Relaxed point defects in Li6TaSb17O48 (P1)

Each is one defect in a periodic cell, named by the atoms that it adds and removes. Nearby atoms may have rearranged, and its site needn't be the most stable one. Unless it was free, the lattice is the bulk crystal's, which may come from another functional.

Li in place of one O atom (Li13O95Sb34Ta2, charge +2, atomic moments summing to 0.7 μB), loosely relaxed in r2SCAN:
144
Lattice="4.4961 0.0017 10.2223 11.2711 -0.0053 -0.0097 -0.0067 14.183 0.0052" pbc="T T T"
Li 5.652 0.03 0.004
Li 0.025 0.45 0.022
Sb 8.473 2.34 -0.001
Sb 2.884 2.368 0.025
Li 5.637 4.736 0.009
Li 11.255 4.73 -0.005
Sb 2.844 7.101 0.006
Sb 2.916 11.816 0.034
Li 0.042 9.113 0.072
Li 0.073 12.18 0.108
O 9.606 0.95 0.808
O 3.983 0.96 0.829
O 6.891 1.544 0.827
O 1.276 1.594 0.83
O 3.982 5.715 0.813
O 9.614 5.727 0.797
O 1.248 6.288 0.817
O 6.897 6.277 0.823
O 3.995 10.416 0.835
O 9.673 10.51 0.778
O 1.284 11.006 0.838
O 6.853 10.956 0.837
O 8.378 8.155 1.742
O 8.351 12.834 1.732
O 11.148 13.194 1.741
O 2.753 3.41 1.777
O 8.384 3.39 1.757
O 5.515 3.798 1.787
O 11.14 3.811 1.774
O 2.733 8.128 1.786
O 5.515 8.51 1.788
O 11.149 8.512 1.817
O 2.757 12.837 1.8
O 5.501 13.234 1.786
Sb 9.664 0.052 2.527
Sb 4.043 4.827 2.544
Sb 9.652 4.825 2.523
Sb 9.671 9.557 2.516
Sb 4.06 0.085 2.558
Sb 6.705 2.454 2.563
Sb 12.327 2.483 2.553
Sb 12.334 7.141 2.566
Sb 6.707 7.172 2.564
Sb 4.051 9.512 2.558
Sb 6.685 11.895 2.568
Sb 12.376 11.889 2.619
O 7.987 1.013 3.315
O 2.354 1.053 3.292
O 5.236 1.426 3.327
O 10.875 1.394 3.274
O 2.352 5.742 3.335
O 7.988 5.754 3.327
O 5.222 6.169 3.315
O 10.842 6.152 3.307
O 8.002 10.506 3.31
O 5.212 10.878 3.324
O 10.868 10.885 3.305
O 2.365 10.487 3.366
O 9.471 8.648 4.247
O 6.761 3.329 4.292
O 12.393 3.323 4.292
O 3.859 3.91 4.276
O 9.481 3.905 4.255
O 12.357 8.039 4.286
O 6.751 8.082 4.278
O 3.824 8.608 4.284
O 6.717 12.794 4.287
O 12.336 12.844 4.289
O 9.438 13.33 4.252
O 3.778 13.372 4.293
Sb 13.472 0.076 5.04
Li 5.083 2.354 5.108
Li 10.67 2.359 5.072
Sb 2.283 4.701 5.124
Sb 7.909 4.702 5.115
Li 5.083 7.065 5.109
Li 10.681 7.059 5.096
Sb 13.5 9.385 5.092
Sb 7.899 9.461 5.078
Li 5.098 11.793 5.109
Li 10.68 11.808 5.095
Sb 7.86 14.165 5.094
O 11.914 0.864 5.926
O 9.015 1.337 5.906
O 3.386 1.373 5.896
O 11.985 5.493 5.944
O 3.406 6.107 5.931
O 9.029 6.098 5.934
O 6.332 10.288 5.905
O 11.971 10.279 5.937
O 9.051 10.813 5.924
O 6.278 0.761 5.957
O 6.345 5.502 5.956
O 3.447 10.726 5.958
O 13.362 13.185 6.807
O 4.913 3.272 6.943
O 10.528 3.279 6.922
O 7.805 3.677 6.874
O 13.455 3.683 6.877
O 10.511 8.008 6.882
O 4.85 8.069 6.923
O 7.753 8.426 6.868
O 13.373 8.387 6.86
O 10.549 12.756 6.871
O 7.773 13.123 6.886
O 4.957 12.599 6.991
Sb 14.536 11.815 7.504
Sb 3.4 2.255 7.619
Sb 9.02 2.255 7.618
Sb 3.381 7.008 7.648
Sb 9.018 7.015 7.648
Sb 11.701 9.33 7.647
Sb 9.084 11.731 7.633
Ta 6.025 4.639 7.685
Ta 11.646 4.635 7.666
Sb 6.132 9.37 7.653
Sb 6.112 14.056 7.706
Sb 11.683 14.13 7.653
O 4.592 0.868 8.368
O 10.229 0.932 8.415
O 13.026 1.29 8.438
O 4.607 5.669 8.393
O 10.242 5.668 8.392
O 13.029 6.091 8.448
O 10.281 10.401 8.422
O 13.04 10.746 8.414
O 7.391 1.285 8.476
O 7.386 6.104 8.456
O 7.417 10.81 8.468
O 6.286 3.718 9.34
O 11.911 3.712 9.323
O 14.465 12.603 9.299
O 8.941 3.143 9.375
O 14.58 3.091 9.387
O 8.888 7.953 9.375
O 14.524 7.96 9.36
O 6.158 8.493 9.41
O 11.801 8.483 9.387
O 8.919 12.662 9.373
O 6.12 13.122 9.445
O 11.785 13.175 9.354
Sb 12.956 7.105 10.202
Li 10.128 9.409 10.208
Sb 12.868 11.782 10.191

Li in place of one Ta atom (Li13O96Sb34Ta, charge -4), loosely relaxed in r2SCAN:
144
Lattice="4.4961 0.0017 10.2223 11.2711 -0.0053 -0.0097 -0.0067 14.183 0.0052" pbc="T T T"
Li 5.66 0.027 0.02
O 3.955 0.926 0.817
O 9.552 0.988 0.785
O 1.247 1.549 0.831
O 3.939 5.718 0.823
O 9.569 5.678 0.791
O 1.222 6.319 0.806
O 6.853 6.302 0.833
O 9.589 10.45 0.817
O 3.954 10.46 0.826
O 1.219 11.017 0.824
O 6.867 10.994 0.843
O 6.881 1.488 0.916
O 8.403 3.346 1.85
O 2.757 3.364 1.772
O 5.507 3.838 1.842
O 11.161 3.836 1.788
O 2.733 8.144 1.776
O 8.377 8.109 1.758
O 5.523 8.563 1.817
O 11.167 8.564 1.791
O 2.716 12.847 1.773
O 8.352 12.841 1.764
O 5.498 13.238 1.817
O 11.115 13.272 1.781
Sb 9.626 0.121 2.511
Sb 9.64 4.818 2.527
Sb 4.014 9.544 2.54
Sb 9.647 9.516 2.526
Sb 12.293 11.916 2.546
Sb 4.027 0.081 2.552
Sb 6.688 2.473 2.583
Sb 12.328 2.464 2.554
Sb 3.992 4.843 2.557
Sb 6.699 7.173 2.568
Sb 12.324 7.167 2.562
Sb 6.692 11.894 2.582
O 10.774 6.233 3.247
O 2.335 0.988 3.32
O 7.955 1.011 3.349
O 5.185 1.449 3.323
O 10.829 1.445 3.28
O 7.953 5.736 3.331
O 2.322 5.774 3.299
O 5.179 6.215 3.307
O 2.331 10.513 3.325
O 7.965 10.471 3.343
O 5.192 10.899 3.321
O 10.815 10.899 3.293
O 9.453 13.348 4.235
O 6.778 3.324 4.327
O 12.41 3.288 4.268
O 9.507 3.939 4.273
O 3.795 3.972 4.295
O 6.745 8.071 4.298
O 12.358 8.13 4.253
O 9.472 8.648 4.273
O 3.817 8.672 4.286
O 6.748 12.782 4.306
O 12.368 12.78 4.281
O 3.816 13.319 4.265
Li 5.049 2.385 5.109
Li 10.759 2.43 5.148
Li 5.061 7.044 5.148
Sb 7.899 9.418 5.142
Sb 13.497 9.475 5.093
Li 5.082 11.809 5.129
Li 10.687 11.822 5.098
Sb 2.25 14.16 5.113
Sb 7.896 14.175 5.123
Sb 7.943 4.711 5.157
Sb 13.453 4.73 5.213
Li 10.789 6.948 5.173
O 11.965 5.629 5.821
O 6.29 0.778 5.919
O 11.946 0.774 5.908
O 3.443 1.282 5.921
O 9.019 1.321 5.943
O 6.327 5.486 5.943
O 3.445 6.137 5.936
O 8.966 6.201 5.885
O 6.306 10.252 5.95
O 11.931 10.304 5.94
O 9.02 10.838 5.928
O 3.386 10.853 5.917
O 10.608 3.243 6.842
O 13.548 3.641 6.835
O 7.817 3.712 6.904
O 4.905 8.003 6.95
O 10.511 8.079 6.881
O 7.795 8.424 6.911
O 13.421 8.479 6.865
O 4.934 12.74 6.921
O 10.551 12.747 6.891
O 7.767 13.117 6.891
O 13.407 13.111 6.874
O 4.988 3.225 6.952
Sb 3.394 2.285 7.614
Sb 9.201 2.366 7.628
Ta 6.032 4.645 7.688
Li 11.668 4.641 7.671
Sb 9.142 6.92 7.711
Sb 14.628 6.994 7.654
Sb 6.112 9.334 7.688
Sb 11.725 9.355 7.666
Sb 3.444 11.732 7.653
Sb 9.075 11.738 7.654
Sb 6.108 14.127 7.686
Sb 11.73 14.114 7.676
O 4.61 0.918 8.402
O 10.239 0.868 8.44
O 7.419 1.323 8.434
O 13.053 1.262 8.432
O 4.598 5.641 8.396
O 7.329 6.139 8.448
O 13.036 6.133 8.416
O 4.632 10.388 8.415
O 10.277 10.417 8.433
O 7.394 10.793 8.448
O 13.037 10.779 8.437
O 10.198 5.631 8.471
O 8.932 3.118 9.439
O 14.585 3.09 9.39
O 6.268 3.729 9.366
O 8.854 7.994 9.397
O 14.526 7.953 9.402
O 6.158 8.522 9.443
O 11.795 8.518 9.414
O 8.881 12.632 9.396
O 14.518 12.623 9.385
O 6.158 13.206 9.408
O 11.783 13.162 9.387
O 11.805 3.733 9.478
Li 10.238 4.67 10.102
Sb 12.919 7.04 10.138
Li 15.725 0.055 10.192
Sb 7.344 2.332 10.208
Sb 12.886 2.422 10.182
Li 15.7 4.692 10.191
Sb 7.322 7.106 10.204
Li 10.109 9.42 10.204
Li 15.727 9.408 10.188
Sb 7.298 11.825 10.217
Sb 12.932 11.809 10.208

Li in place of one Ta atom (Li13O96Sb34Ta, charge -3, atomic moments summing to 0.8 μB), relaxed in r2SCAN:
144
Lattice="4.4961 0.0017 10.2223 11.2711 -0.0053 -0.0097 -0.0067 14.183 0.0052" pbc="T T T"
Li 5.658 0.031 0.013
O 3.958 0.932 0.815
O 9.562 0.99 0.791
O 1.244 1.549 0.83
O 3.942 5.711 0.82
O 9.575 5.685 0.795
O 1.228 6.311 0.812
O 6.857 6.302 0.823
O 9.59 10.446 0.816
O 3.95 10.454 0.822
O 1.219 11.02 0.824
O 6.869 11 0.843
O 6.883 1.495 0.899
O 2.751 3.367 1.776
O 8.394 3.359 1.83
O 5.503 3.829 1.828
O 11.157 3.828 1.79
O 2.737 8.135 1.78
O 8.377 8.11 1.76
O 5.516 8.56 1.812
O 11.166 8.558 1.801
O 2.718 12.847 1.773
O 8.358 12.844 1.768
O 5.501 13.244 1.811
O 11.12 13.276 1.783
Sb 4.026 0.079 2.549
Sb 9.633 0.116 2.516
Sb 9.642 4.817 2.527
Sb 4.014 9.549 2.541
Sb 9.647 9.524 2.53
Sb 12.296 11.917 2.548
Sb 6.685 2.468 2.576
Sb 12.325 2.458 2.555
Sb 3.997 4.837 2.555
Sb 6.693 7.177 2.561
Sb 12.326 7.166 2.564
Sb 6.693 11.9 2.582
O 2.334 0.998 3.321
O 7.961 1.021 3.347
O 5.188 1.446 3.319
O 10.829 1.446 3.287
O 7.955 5.738 3.322
O 2.32 5.76 3.313
O 5.183 6.205 3.306
O 10.788 6.213 3.263
O 2.324 10.506 3.325
O 7.964 10.473 3.342
O 5.193 10.903 3.319
O 10.814 10.905 3.295
O 9.456 13.362 4.248
O 6.765 3.329 4.317
O 12.4 3.295 4.274
O 9.493 3.936 4.278
O 3.811 3.961 4.295
O 6.746 8.066 4.294
O 12.369 8.101 4.272
O 9.472 8.648 4.275
O 3.818 8.673 4.285
O 6.748 12.793 4.305
O 12.364 12.786 4.283
O 3.814 13.326 4.265
Sb 7.902 0.002 5.117
Li 5.054 2.376 5.105
Sb 7.917 4.723 5.135
Li 5.053 7.046 5.14
Sb 7.895 9.422 5.135
Sb 13.497 9.473 5.095
Li 5.08 11.81 5.125
Li 10.686 11.82 5.1
Sb 2.247 14.164 5.111
Li 10.764 2.435 5.151
Sb 13.474 4.707 5.198
Li 10.768 6.962 5.163
O 11.929 5.568 5.833
O 6.3 0.794 5.925
O 11.945 0.786 5.919
O 3.438 1.291 5.917
O 9.027 1.353 5.937
O 6.316 5.489 5.944
O 3.388 6.154 5.932
O 8.968 6.189 5.881
O 6.302 10.245 5.947
O 11.924 10.293 5.938
O 9.016 10.84 5.926
O 3.383 10.854 5.917
O 13.539 3.644 6.835
O 4.983 3.233 6.948
O 10.639 3.26 6.917
O 7.838 3.722 6.892
O 4.906 7.994 6.947
O 10.529 8.048 6.894
O 7.798 8.422 6.908
O 13.421 8.48 6.872
O 4.933 12.739 6.917
O 10.552 12.745 6.896
O 7.776 13.134 6.889
O 13.411 13.118 6.873
Sb 3.397 2.282 7.612
Sb 9.15 2.346 7.639
Ta 6.029 4.646 7.692
Li 11.737 4.661 7.705
Sb 9.122 6.927 7.695
Sb 14.629 7.008 7.663
Sb 6.11 9.335 7.686
Sb 11.724 9.358 7.67
Sb 3.443 11.729 7.653
Sb 9.071 11.735 7.651
Sb 6.104 14.12 7.683
Sb 11.739 14.101 7.677
O 4.615 0.924 8.401
O 10.253 0.896 8.42
O 7.417 1.326 8.434
O 13.05 1.27 8.434
O 4.593 5.641 8.387
O 10.18 5.586 8.429
O 7.335 6.132 8.447
O 13.034 6.143 8.423
O 4.63 10.382 8.414
O 10.266 10.406 8.428
O 7.389 10.795 8.444
O 13.03 10.787 8.436
O 8.929 3.122 9.435
O 14.577 3.102 9.385
O 6.27 3.726 9.362
O 8.878 7.963 9.397
O 14.539 7.956 9.411
O 6.17 8.517 9.439
O 11.801 8.522 9.418
O 8.881 12.634 9.391
O 14.518 12.624 9.382
O 6.161 13.212 9.408
O 11.785 13.173 9.394
O 11.806 3.725 9.459
Li 10.222 4.662 10.109
Li 15.729 0.049 10.193
Sb 7.341 2.332 10.217
Sb 12.9 2.406 10.185
Li 15.697 4.693 10.193
Sb 7.325 7.104 10.208
Sb 12.931 7.058 10.151
Li 10.11 9.423 10.206
Li 15.738 9.41 10.196
Sb 7.299 11.826 10.215
Sb 12.935 11.81 10.211

Ta in place of one O atom (Li12O95Sb34Ta3, charge +1), loosely relaxed in r2SCAN:
144
Lattice="4.4961 0.0017 10.2223 11.2711 -0.0053 -0.0097 -0.0067 14.183 0.0052" pbc="T T T"
Li 0.017 0.002 0.016
Sb 2.853 2.374 0.039
Sb 8.532 2.373 0.038
Sb 8.478 7.221 0.011
Li 0.023 9.512 0.016
Sb 2.779 11.827 0.015
Li 5.599 14.131 0.018
O 9.615 5.811 0.742
O 3.991 0.982 0.812
O 9.638 0.965 0.794
O 6.938 1.558 0.84
O 4.034 5.791 0.772
O 1.276 6.29 0.814
O 6.929 6.315 0.817
O 3.942 10.45 0.811
O 9.597 10.443 0.803
O 6.874 10.976 0.825
O 1.252 1.609 0.881
O 1.217 11.033 0.884
O 11.058 3.833 1.645
O 2.811 3.47 1.707
O 8.403 3.413 1.807
O 5.583 3.847 1.762
O 2.725 8.158 1.756
O 8.376 8.165 1.793
O 11.142 8.525 1.805
O 5.498 8.551 1.785
O 8.346 12.83 1.752
O 2.727 12.866 1.794
O 5.509 13.254 1.784
O 11.116 13.273 1.8
Sb 9.663 4.876 2.429
Sb 4.054 0.097 2.539
Sb 9.585 0.062 2.489
Sb 4.074 4.851 2.466
Sb 6.689 7.212 2.539
Sb 4.01 9.567 2.529
Sb 9.685 9.588 2.54
Sb 6.673 11.894 2.547
Sb 6.694 2.459 2.552
Sb 12.279 2.533 2.577
Sb 12.359 7.176 2.551
Sb 12.324 11.981 2.603
O 2.46 1.027 3.322
O 7.931 0.998 3.318
O 10.713 1.414 3.319
O 5.236 1.457 3.318
O 8.053 5.717 3.338
O 2.413 5.759 3.299
O 10.889 6.125 3.297
O 5.252 6.177 3.295
O 7.974 10.495 3.319
O 5.203 10.886 3.312
O 10.852 10.935 3.337
O 2.325 10.542 3.362
O 4.036 3.931 4.209
O 3.802 8.629 4.238
O 6.885 3.315 4.29
O 9.67 3.919 4.297
O 6.761 8.045 4.281
O 12.378 8.047 4.29
O 9.464 8.662 4.258
O 6.716 12.778 4.283
O 12.295 13.003 4.326
O 3.893 13.336 4.267
O 9.412 13.348 4.267
Li 10.618 7.196 5.036
Sb 2.399 0.059 5.108
Li 10.76 0.199 5.053
Li 5.12 2.361 5.128
Sb 2.435 4.628 5.085
Sb 7.921 4.724 5.13
Li 5.073 7.132 5.064
Sb 2.241 9.461 5.093
Sb 7.859 9.458 5.079
Li 5.067 11.798 5.095
Sb 7.812 14.168 5.096
Ta 11.36 3.204 5.187
Li 10.653 11.623 5.163
O 12.181 1.539 5.417
O 9.114 1.288 5.91
O 11.654 5.145 5.928
O 6.347 5.501 5.94
O 3.292 6.13 5.941
O 9.032 6.125 5.914
O 6.275 10.253 5.914
O 11.921 10.256 5.909
O 3.413 10.783 5.915
O 8.981 10.795 5.921
O 6.322 0.871 5.97
O 3.473 1.433 5.967
O 10.44 12.709 6.845
O 13.555 13.16 6.781
O 4.878 3.352 6.938
O 7.854 3.67 6.857
O 4.921 8.023 6.859
O 10.583 7.98 6.904
O 7.765 8.427 6.858
O 13.398 8.433 6.863
O 4.986 12.716 6.894
O 7.74 13.157 6.879
O 10.589 3.206 7.009
O 13.418 3.707 7.026
Sb 3.426 7.099 7.642
Sb 9.036 7.051 7.639
Sb 3.452 11.748 7.607
Sb 9.017 11.714 7.644
Sb 8.995 2.189 7.669
Sb 3.439 2.287 7.729
Ta 6.035 4.674 7.692
Sb 6.087 9.387 7.662
Sb 11.715 9.397 7.659
Sb 6.09 14.087 7.697
Sb 11.647 14.111 7.705
Ta 11.776 4.753 7.865
O 4.608 5.718 8.368
O 10.23 5.67 8.406
O 7.409 6.11 8.436
O 13.019 6.175 8.419
O 4.605 10.383 8.412
O 10.226 10.372 8.406
O 7.355 10.788 8.444
O 13.014 10.796 8.396
O 4.64 0.937 8.45
O 10.104 0.892 8.538
O 7.347 1.327 8.472
O 13.087 1.405 8.53
O 6.254 3.728 9.321
O 8.89 3.189 9.362
O 14.59 3.246 9.439
O 8.897 7.98 9.361
O 14.54 7.997 9.361
O 6.148 8.481 9.38
O 11.793 8.521 9.397
O 8.844 12.617 9.387
O 14.501 12.625 9.35
O 6.137 13.206 9.428
O 11.751 13.17 9.414
O 11.855 3.76 9.451
Li 10.063 4.684 10.19
Li 4.5 4.792 10.192
Sb 7.335 7.14 10.198
Li 10.11 9.494 10.212
Sb 12.926 11.808 10.177

Ta in place of one O atom (Li12O95Sb34Ta3, charge +3), loosely relaxed in r2SCAN:
144
Lattice="4.4961 0.0017 10.2223 11.2711 -0.0053 -0.0097 -0.0067 14.183 0.0052" pbc="T T T"
Li 0.091 0.135 0.034
Sb 2.852 2.385 0.004
Li 5.647 4.72 0.004
Sb 2.916 7.072 0.04
Sb 8.403 7.152 -0.005
Sb 8.249 11.892 -0.002
O 1.037 10.981 0.565
O 3.941 0.945 0.793
O 9.596 0.928 0.767
O 1.242 1.604 0.808
O 6.898 1.589 0.819
O 4.032 5.698 0.832
O 9.712 5.888 0.766
O 6.895 6.274 0.843
O 3.855 10.415 0.797
O 1.32 6.213 0.904
O 9.513 10.374 0.87
O 6.79 10.995 0.868
O 8.407 3.448 1.731
O 11.143 8.488 1.732
O 2.648 12.78 1.709
O 2.751 3.407 1.774
O 5.53 3.819 1.786
O 11.144 3.84 1.777
O 2.758 8.097 1.809
O 8.356 8.142 1.781
O 5.496 8.531 1.781
O 8.323 12.84 1.776
O 5.477 13.239 1.791
O 11.135 13.251 1.771
Sb 4.05 0.12 2.534
Sb 9.653 0.101 2.518
Sb 12.325 2.474 2.547
Sb 9.669 4.872 2.512
Sb 4.021 9.541 2.531
Sb 6.715 2.487 2.56
Sb 4.049 4.806 2.561
Sb 6.671 7.181 2.587
Sb 12.382 7.155 2.613
Sb 9.672 9.435 2.64
Sb 6.666 11.909 2.617
Sb 12.299 11.931 2.568
O 2.262 10.472 3.217
O 2.336 1.018 3.29
O 7.988 1.047 3.303
O 5.229 1.461 3.291
O 10.84 1.45 3.265
O 7.996 5.784 3.318
O 5.205 6.168 3.336
O 10.842 6.206 3.31
O 7.995 10.47 3.334
O 5.178 10.892 3.316
O 10.826 10.873 3.264
O 2.368 5.75 3.372
O 9.499 3.954 4.249
O 3.811 13.35 4.229
O 9.452 13.37 4.242
O 12.378 3.33 4.281
O 6.771 3.369 4.285
O 3.852 3.876 4.274
O 6.724 8.091 4.293
O 12.302 8.129 4.282
O 3.759 8.661 4.257
O 6.732 12.82 4.311
O 12.373 12.79 4.295
O 9.44 8.601 4.36
Sb 13.461 9.505 5.043
Sb 2.263 0.013 5.071
Sb 7.897 0.029 5.088
Li 5.098 2.379 5.095
Li 10.674 2.393 5.052
Sb 2.28 4.671 5.127
Sb 7.925 4.731 5.116
Li 10.704 7.046 5.144
Li 5.107 7.07 5.105
Sb 7.842 9.48 5.138
Li 5.119 11.806 5.08
Li 10.667 11.848 5.093
O 3.362 10.91 5.746
O 11.97 0.839 5.889
O 6.334 0.87 5.927
O 3.418 1.368 5.887
O 9.052 1.396 5.888
O 3.438 6.056 5.913
O 9.04 6.129 5.943
O 6.287 10.306 5.935
O 9.04 10.837 5.931
O 6.357 5.54 5.959
O 12.02 5.539 5.954
O 11.943 10.34 5.962
O 4.888 8.025 6.829
O 13.401 8.481 6.838
O 4.973 12.779 6.823
O 10.527 3.337 6.92
O 7.791 3.718 6.879
O 13.444 3.682 6.878
O 10.523 8.057 6.905
O 7.713 8.456 6.917
O 10.581 12.78 6.868
O 7.81 13.193 6.871
O 13.446 13.171 6.913
O 4.882 3.367 6.961
Sb 3.387 7.071 7.531
Sb 3.473 11.758 7.482
Sb 3.415 2.262 7.613
Sb 9.018 2.296 7.61
Sb 9.018 7.06 7.648
Sb 9.1 11.774 7.627
Sb 11.707 14.168 7.623
Ta 6.015 4.721 7.688
Ta 11.648 4.66 7.662
Sb 6.024 9.409 7.723
Sb 11.702 9.388 7.665
Sb 6.123 14.13 7.65
O 4.605 0.899 8.385
O 10.253 0.982 8.381
O 13.03 1.335 8.419
O 10.286 5.732 8.389
O 7.49 10.823 8.446
O 7.392 1.337 8.453
O 4.624 5.834 8.486
O 7.442 6.08 8.475
O 13.108 6.222 8.46
O 10.32 10.478 8.451
O 13.068 10.687 8.58
O 6.261 3.757 9.329
O 11.941 3.771 9.326
O 14.565 8.28 9.325
O 14.58 3.125 9.373
O 8.93 3.163 9.381
O 8.915 7.971 9.39
O 11.773 8.496 9.406
O 8.94 12.71 9.368
O 6.137 13.167 9.354
O 11.801 13.301 9.366
O 6.117 8.311 9.469
O 14.585 12.284 9.6
Ta 15.338 10.241 9.692
Li 4.579 7.14 10.14
Li 10.11 0.08 10.195
Sb 12.985 2.364 10.21
Li 4.517 4.497 10.199
Li 10.075 9.449 10.198
Sb 7.378 11.867 10.152

Ta in place of one O atom (Li12O95Sb34Ta3, charge +5), loosely relaxed in r2SCAN:
144
Lattice="4.4961 0.0017 10.2223 11.2711 -0.0053 -0.0097 -0.0067 14.183 0.0052" pbc="T T T"
Li 5.642 0.105 0.002
Sb 2.88 2.385 0.014
Li 5.629 4.714 0
Li 0.153 0.214 0.068
Sb 2.92 7.093 0.079
O 3.943 0.941 0.804
O 9.601 0.938 0.759
O 6.885 1.587 0.816
O 1.224 1.674 0.786
O 4.022 5.707 0.843
O 9.624 5.86 0.751
O 6.832 6.326 0.821
O 9.603 10.3 0.83
O 3.895 10.438 0.803
O 1.199 10.987 0.754
O 6.891 10.968 0.81
O 1.321 6.247 0.888
O 11.187 8.608 1.645
O 8.409 3.436 1.735
O 8.434 12.766 1.715
O 11.149 13.236 1.736
O 5.504 13.251 1.749
O 2.762 3.421 1.778
O 5.546 3.824 1.794
O 11.159 3.893 1.809
O 2.757 8.123 1.832
O 8.374 8.139 1.784
O 5.502 8.557 1.788
O 2.711 12.815 1.766
Sb 4.075 0.109 2.546
Sb 9.67 0.1 2.503
Sb 12.326 2.502 2.547
Sb 9.635 4.883 2.5
Sb 4.05 9.585 2.55
Sb 6.706 11.928 2.541
Sb 6.725 2.48 2.564
Sb 4.067 4.796 2.572
Sb 12.427 7.112 2.631
Sb 6.659 7.193 2.59
Sb 12.331 11.973 2.609
Sb 9.613 9.499 2.654
O 2.339 1.047 3.25
O 10.782 6.31 3.222
O 7.993 1.036 3.285
O 10.857 1.448 3.256
O 5.241 1.454 3.304
O 7.964 5.783 3.302
O 5.188 6.19 3.337
O 2.32 10.536 3.308
O 7.988 10.486 3.324
O 5.206 10.945 3.285
O 10.85 10.873 3.254
O 2.357 5.723 3.371
O 12.285 8.151 4.233
O 6.738 12.84 4.244
O 9.45 13.374 4.233
O 6.787 3.347 4.298
O 12.39 3.313 4.299
O 3.862 3.888 4.292
O 9.514 4.014 4.26
O 6.728 8.101 4.302
O 9.455 8.615 4.345
O 3.786 8.678 4.272
O 12.343 12.848 4.315
O 3.776 13.388 4.27
Sb 13.479 0.119 5.014
Li 5.115 11.907 5.049
Sb 7.88 0.027 5.073
Li 5.096 2.371 5.1
Li 10.656 2.401 5.053
Sb 2.279 4.656 5.15
Sb 7.906 4.741 5.115
Li 10.665 7.035 5.133
Li 5.116 7.06 5.124
Sb 7.854 9.48 5.128
Sb 13.472 9.47 5.056
Li 10.652 11.875 5.079
O 6.273 10.393 5.798
O 6.272 0.786 5.93
O 11.913 0.87 5.901
O 3.378 1.438 5.853
O 9.007 1.405 5.888
O 11.995 5.529 5.938
O 3.416 6.093 5.883
O 8.958 6.201 5.927
O 11.942 10.336 5.893
O 9.029 10.848 5.908
O 6.323 5.528 5.954
O 3.47 10.729 5.972
O 13.353 8.446 6.83
O 10.52 3.324 6.927
O 13.447 3.717 6.908
O 7.803 3.757 6.898
O 4.891 8.032 6.891
O 10.466 8.063 6.886
O 7.631 8.554 6.935
O 10.603 12.745 6.898
O 7.796 13.176 6.867
O 13.431 13.273 6.853
O 4.895 3.322 6.981
O 4.997 12.591 6.984
Sb 3.356 7.051 7.53
Sb 5.903 9.621 7.536
Sb 3.29 11.859 7.479
Sb 3.391 2.254 7.609
Sb 9.009 2.292 7.614
Sb 8.946 7.101 7.646
Sb 11.653 9.402 7.608
Sb 9.079 11.771 7.617
Sb 11.686 14.172 7.638
Ta 6.005 4.695 7.674
Ta 11.609 4.68 7.664
Sb 6.117 14.097 7.683
O 4.531 0.812 8.347
O 12.966 10.829 8.341
O 10.225 0.947 8.405
O 7.366 1.356 8.443
O 12.991 1.365 8.399
O 4.568 5.768 8.447
O 10.214 5.75 8.362
O 13.042 6.232 8.442
O 10.235 10.418 8.418
O 7.409 10.883 8.45
O 7.323 6.206 8.494
O 6.306 3.776 9.33
O 11.927 3.794 9.328
O 14.573 3.09 9.372
O 8.951 3.154 9.386
O 8.845 8.034 9.395
O 14.585 8.13 9.365
O 11.832 8.601 9.388
O 14.884 11.839 9.405
O 8.997 12.7 9.361
O 6.203 13.249 9.447
O 12.051 13.27 9.352
O 6 8.51 9.709
Li 15.641 6.638 10.118
Sb 12.96 2.361 10.201
Li 4.59 4.185 10.191
Sb 12.844 7.164 10.195
Li 10.095 9.491 10.199
Ta 4.536 9.667 10.156
Sb 12.919 11.762 10.169
Sb 7.438 11.924 10.193
